Computed properties of Ba2GeI6 (R-3m)

This crystal was built from Sr2GeI6 (R-3m; itself a constructed crystal) by replacing Sr by Ba.

Our DFT code relaxed the cell in r2SCAN+D3(BJ), with our DFT code's soft PAW datasets, plane waves to 500 eV, Gaussian smearing of 0.02 eV. A copy was also relaxed with the hybrid HSE06+D3(BJ) (our DFT code).

Computing times, on virtual CPUs of a shared AMD EPYC server
Method | k-points | One run
r2SCAN+D3(BJ) (our DFT code) | 6×6×6 | 2.3 min on 1 CPU
r2SCAN+D3(BJ) (VASP) | 6×6×6 | not given
r2SCAN+rVV10 (VASP) | 6×6×6 | not given
DSH (VASP) | 3×3×3 | not given
HSE06+D3(BJ) (our DFT code) | 4×4×4 | 64 s on 4 CPUs
One run is the wall time to compute the 9-atom cell from scratch, at fixed geometry with those k-points, plus any analysis of its bands, orbitals and charges, which differs between methods. One run of DSH (VASP) leaves out the run for its permittivity. Semilocal runs correct the energies, forces and stresses of HSE06+D3(BJ) (our DFT code) for a coarse k-mesh, and a single run's time leaves them out.

A machine-learned potential finds that this structure, once disturbed, distorts and gains at least 32 meV per atom. Spin-orbit coupling is left out of the properties listed below, though the crystal holds I. The formation energy's elemental references include the I2 molecule. HSE06+D3(BJ) (our DFT code): In tests on layered crystals, this functional made a layer's own lattice about 1% too small, and put the layers about 3% too close. The HSE06+D3(BJ) k-mesh is coarse, which can put its gap about 0.05 eV off. A review of the runs doubts the band gap from DSH (VASP), as the k-mesh, or the interpolation on it, may be too coarse.

The crystal is trigonal (R-3m). Its primitive cell in fractional coordinates:
a, b, c = 4.779, 4.779, 21.26 Å; α, β, γ = 96.45°, 96.45°, 60°
Ge 0 0 0
Ba 0.4416 0.4416 0.3249
Ba 0.5584 0.5584 0.6751
I 0.0767 0.0767 0.2302
I 0.9233 0.9233 0.7698
I 0.1934 0.1934 0.5803
I 0.8066 0.8066 0.4197
I 0.3094 0.3094 0.9281
I 0.6906 0.6906 0.0719

Band gap (eV): r2SCAN+D3(BJ) gives 1.74, HSE06+D3(BJ) gives 2.10
Formation energy (eV/atom): r2SCAN+D3(BJ) gives −1.628, HSE06+D3(BJ) gives −1.682
Volume per atom (Å³): r2SCAN+D3(BJ) gives 46.33, HSE06+D3(BJ) gives 43.13
Bulk modulus (GPa): HSE06+D3(BJ) gives 14

In r2SCAN+D3(BJ) the gap is indirect; the valence edge is mainly I p; the conduction edge is mainly Ge p. The hybrid DSH in the program VASP disagrees on the band gap, giving 3.50 eV.

At 0 K, r2SCAN+D3(BJ) finds it unstable, with imaginary vibration at the zone centre (down to 82i cm⁻¹), though local-orbital optB88-vdW in the program SIESTA finds no imaginary vibration at the zone centre.